Relaxed structures: P-6m2 WN(10-12) on Fddd Sc2Te3(001)

6 cells of WN(10-12) on 2 of Sc2Te3(001), with [1-210] along [100]; the film is strained by +2.3% and −3.2% in the plane and +0.2% along its normal. The learned potential PET-MAD placed the film on the substrate, for up to three pairs of terminations. DFT then relaxed up to 6 Å on each side of the interface, with the rest of the substrate held and the rest of the film rigid, and the same atoms of each slab alone.

The interface (60 N, 32 Sc, 48 Te and 60 W atoms), relaxed in r2SCAN+rVV10:
200
Lattice="-4.7678 6.7459 0 -9.5447 -6.7459 0 0 0 50.4" pbc="T T F"
Te -9.681 -1.777 6.891
Te -2.524 -1.777 6.891
Te -11.783 1.778 6.896
Te -4.627 1.778 6.896
Sc -11.927 -3.367 7.44
Sc -4.771 -3.367 7.44
Sc -8.351 -3.371 8.939
Sc -10.735 0.004 8.938
Sc -3.579 0.004 8.938
Sc -5.963 3.374 8.939
Te -13.184 -1.579 9.146
Te -6.028 -1.579 9.146
Te -8.289 1.582 9.146
Te -1.132 1.582 9.146
Te -7.147 -5.038 11.062
Sc -11.928 -3.37 11.132
Sc -4.771 -3.37 11.132
Te -9.549 -1.707 11.062
Te -4.759 1.708 11.062
Te -7.16 5.039 11.062
Te -5.963 -1.687 13.14
Te -8.349 1.687 13.14
Te -1.193 1.687 13.14
Te -3.575 5.059 13.14
Sc -8.351 -3.373 13.168
Sc -5.962 3.373 13.168
Sc -4.772 -3.373 15.188
Te -9.56 -1.661 15.197
Te -2.404 -1.661 15.197
Sc -7.156 0 15.207
Sc 0 0 15.207
Te -11.909 1.661 15.197
Te -4.752 1.661 15.197
Sc -2.384 3.373 15.188
Sc -8.351 -3.373 17.226
Sc -5.962 3.373 17.226
Te -5.965 -1.685 17.254
Te -8.348 1.685 17.254
Te -1.192 1.685 17.254
Te -3.576 5.061 17.254
Te -7.159 -5.058 19.321
Te -9.542 -1.688 19.321
Sc -7.156 0 19.35
Sc 0 0 19.35
Te -4.771 1.688 19.321
Te -7.154 5.058 19.321
Sc -8.351 -3.373 21.369
Te -5.947 -1.711 21.378
Sc -10.734 0 21.388
Sc -3.578 0 21.388
Te -8.366 1.711 21.378
Te -1.21 1.712 21.378
Sc -5.962 3.373 21.369
Te -3.558 5.034 21.378
Te -9.543 -1.686 23.436
Te -2.387 -1.686 23.436
Sc -7.156 0 23.407
Sc 0 0 23.407
Te -11.925 1.686 23.436
Te -4.769 1.686 23.436
Te -13.077 -1.675 25.449
Te -8.331 1.731 25.444
Te -10.712 -5.031 25.462
Te -5.942 -1.659 25.497
Sc -10.713 0.023 25.55
Sc -3.553 0.023 25.54
Sc -11.929 -3.358 27.476
Sc -14.303 -0.01 27.468
Sc -7.184 0.049 27.488
Sc -9.518 3.342 27.489
Te -9.521 -1.631 27.636
Te -11.868 1.705 27.633
Te -4.735 1.749 27.604
Te -7.107 5.072 27.605
Te -10.505 -4.895 29.408
Te -5.78 -1.553 29.43
Te -13.027 -1.623 29.607
Te -8.189 1.814 29.635
Sc -3.38 0.15 29.665
Sc -10.582 0.118 29.764
W -6.699 -2.206 31.873
W -8.295 0.019 31.896
W -1.909 1.181 31.866
W -9.903 2.298 31.898
W -3.541 3.42 31.904
W -5.111 5.641 31.904
N -9.339 -5.781 32.602
N -10.951 -3.5 32.602
N -4.583 -2.408 32.588
N -6.186 -0.143 32.589
N -12.588 -1.309 32.677
N -7.787 2.083 32.685
W -7.663 -4.59 32.961
W -9.269 -2.316 32.962
W -2.913 -1.222 32.966
W -10.895 -0.113 33.027
W -4.51 1.036 32.967
W -6.101 3.276 33.03
N -8.906 -0.394 33.843
N -2.552 0.726 33.85
N -10.498 1.855 33.843
N -7.304 -2.633 33.877
N -4.117 2.976 33.851
N -5.721 5.246 33.85
W -10.243 -4.71 34.179
W -11.845 -2.484 34.222
W -5.499 -1.357 34.191
W -13.447 -0.217 34.223
W -7.064 0.893 34.216
W -8.668 3.163 34.216
N -8.285 -5.008 35.041
N -9.871 -2.764 35.041
N -3.523 -1.635 35.023
N -5.102 0.598 35.023
N -11.482 -0.528 35.06
N -6.695 2.856 35.058
W -6.535 -3.772 35.504
W -8.12 -1.527 35.504
W -1.771 -0.397 35.499
W -9.715 0.721 35.489
W -3.35 1.837 35.5
W -4.925 4.107 35.497
N -6.064 -1.757 36.31
N -7.683 0.473 36.288
N -1.295 1.614 36.302
N -9.27 2.719 36.288
N -2.908 3.842 36.296
N -4.501 6.096 36.296
W -9.047 -3.864 36.71
W -10.629 -1.614 36.729
W -4.264 -0.484 36.705
W -12.222 0.64 36.729
W -5.852 1.754 36.723
W -7.452 4.018 36.724
N -7.078 -4.158 37.556
N -8.667 -1.909 37.556
N -2.306 -0.785 37.556
N -10.257 0.339 37.556
N -3.895 1.463 37.556
N -5.484 3.712 37.556
W -5.295 -2.9 37.982
W -6.884 -0.651 37.982
W -0.522 0.473 37.982
W -8.473 1.598 37.982
W -2.111 2.722 37.982
W -3.701 4.971 37.982
N -9.649 -4.291 38.778
N -11.238 -2.042 38.778
N -4.877 -0.918 38.778
N -12.827 0.206 38.778
N -6.466 1.331 38.778
N -8.055 3.579 38.778
W -7.826 -3.001 39.223
W -9.415 -0.752 39.223
W -3.054 0.372 39.223
W -11.005 1.496 39.223
W -4.643 2.62 39.223
W -6.232 4.869 39.223
N -5.837 -3.283 40.09
N -7.427 -1.034 40.09
N -1.065 0.09 40.09
N -9.016 1.215 40.09
N -2.654 2.339 40.09
N -4.244 4.588 40.09
W -8.867 -5.423 40.417
W -10.456 -3.174 40.417
W -4.094 -2.05 40.417
W -12.045 -0.926 40.417
W -5.684 0.198 40.417
W -7.273 2.447 40.417
N -8.46 -3.45 41.177
N -10.049 -1.202 41.177
N -3.688 -0.077 41.177
N -11.639 1.047 41.177
N -5.277 2.171 41.177
N -6.866 4.42 41.177
W -6.596 -2.13 41.795
W -8.186 0.119 41.795
W -1.824 1.243 41.795
W -9.775 2.367 41.795
W -3.413 3.491 41.795
W -5.003 5.74 41.795
N -9.408 -5.804 42.399
N -10.997 -3.555 42.399
N -4.636 -2.431 42.399
N -12.586 -1.307 42.399
N -6.225 -0.183 42.399
N -7.814 2.066 42.399
W -7.679 -4.579 42.803
W -9.268 -2.33 42.803
W -2.907 -1.206 42.803
W -10.857 -0.081 42.803
W -4.496 1.043 42.803
W -6.085 3.292 42.803
N -7.495 -2.759 43.538
N -9.084 -0.51 43.538
N -2.722 0.614 43.538
N -10.673 1.739 43.538
N -4.311 2.863 43.538
N -5.901 5.112 43.538

The strained slab of P-6m2 WN(10-12) alone (60 N and 60 W atoms), relaxed in r2SCAN+rVV10:
120
Lattice="-4.7678 6.7459 0 -9.5447 -6.7459 0 0 0 25.6" pbc="T T F"
W -6.692 -2.201 7.026
W -8.282 0.048 7.026
W -1.92 1.172 7.026
W -9.871 2.296 7.026
W -3.509 3.42 7.026
W -5.099 5.669 7.026
N -9.361 -5.772 7.643
N -10.95 -3.523 7.643
N -4.588 -2.399 7.643
N -12.539 -1.274 7.643
N -6.177 -0.15 7.643
N -7.767 2.098 7.643
W -7.697 -4.596 8.039
W -9.286 -2.347 8.039
W -2.924 -1.223 8.039
W -10.875 -0.098 8.039
W -4.513 1.026 8.039
W -6.103 3.274 8.039
N -7.329 -2.65 8.886
N -8.918 -0.401 8.886
N -2.556 0.723 8.886
N -10.507 1.847 8.886
N -4.146 2.972 8.886
N -5.735 5.22 8.886
W -10.236 -4.704 9.28
W -11.825 -2.456 9.28
W -5.463 -1.331 9.28
W -13.414 -0.207 9.28
W -7.053 0.917 9.28
W -8.642 3.166 9.28
N -8.264 -4.997 10.12
N -9.853 -2.748 10.12
N -3.492 -1.624 10.12
N -11.443 -0.499 10.12
N -5.081 0.625 10.12
N -6.67 2.873 10.12
W -6.506 -3.754 10.542
W -8.095 -1.506 10.542
W -1.733 -0.381 10.542
W -9.684 0.743 10.542
W -3.322 1.867 10.542
W -4.912 4.116 10.542
N -6.066 -1.757 11.33
N -7.655 0.491 11.33
N -1.293 1.615 11.33
N -9.244 2.74 11.33
N -2.883 3.864 11.33
N -4.472 6.113 11.33
W -9.019 -3.844 11.79
W -10.608 -1.595 11.79
W -4.246 -0.471 11.79
W -12.197 0.653 11.79
W -5.836 1.778 11.79
W -7.425 4.026 11.79
N -7.05 -4.138 12.604
N -8.639 -1.89 12.604
N -2.278 -0.765 12.604
N -10.229 0.359 12.604
N -3.867 1.483 12.604
N -5.456 3.732 12.604
W -5.267 -2.88 13.03
W -6.856 -0.631 13.03
W -0.494 0.493 13.03
W -8.445 1.617 13.03
W -2.084 2.742 13.03
W -3.673 4.99 13.03
N -9.621 -4.271 13.826
N -11.21 -2.023 13.826
N -4.849 -0.898 13.826
N -12.8 0.226 13.826
N -6.438 1.351 13.826
N -8.027 3.599 13.826
W -7.798 -2.981 14.27
W -9.388 -0.733 14.27
W -3.026 0.392 14.27
W -10.977 1.516 14.27
W -4.615 2.64 14.27
W -6.205 4.889 14.27
N -5.809 -3.263 15.138
N -7.399 -1.014 15.138
N -1.037 0.11 15.138
N -8.988 1.234 15.138
N -2.626 2.359 15.138
N -4.216 4.607 15.138
W -8.839 -5.403 15.465
W -10.428 -3.155 15.465
W -4.066 -2.03 15.465
W -12.017 -0.906 15.465
W -5.656 0.218 15.465
W -7.245 2.467 15.465
N -8.432 -3.43 16.225
N -10.022 -1.182 16.225
N -3.66 -0.057 16.225
N -11.611 1.067 16.225
N -5.249 2.191 16.225
N -6.839 4.44 16.225
W -6.569 -2.11 16.843
W -8.158 0.138 16.843
W -1.796 1.263 16.843
W -9.747 2.387 16.843
W -3.385 3.511 16.843
W -4.975 5.76 16.843
N -9.38 -5.784 17.447
N -10.969 -3.535 17.447
N -4.608 -2.411 17.447
N -12.559 -1.287 17.447
N -6.197 -0.163 17.447
N -7.786 2.086 17.447
W -7.651 -4.559 17.851
W -9.24 -2.31 17.851
W -2.879 -1.186 17.851
W -10.83 -0.061 17.851
W -4.468 1.063 17.851
W -6.057 3.312 17.851
N -7.467 -2.739 18.586
N -9.056 -0.49 18.586
N -2.694 0.634 18.586
N -10.645 1.759 18.586
N -4.284 2.883 18.586
N -5.873 5.132 18.586
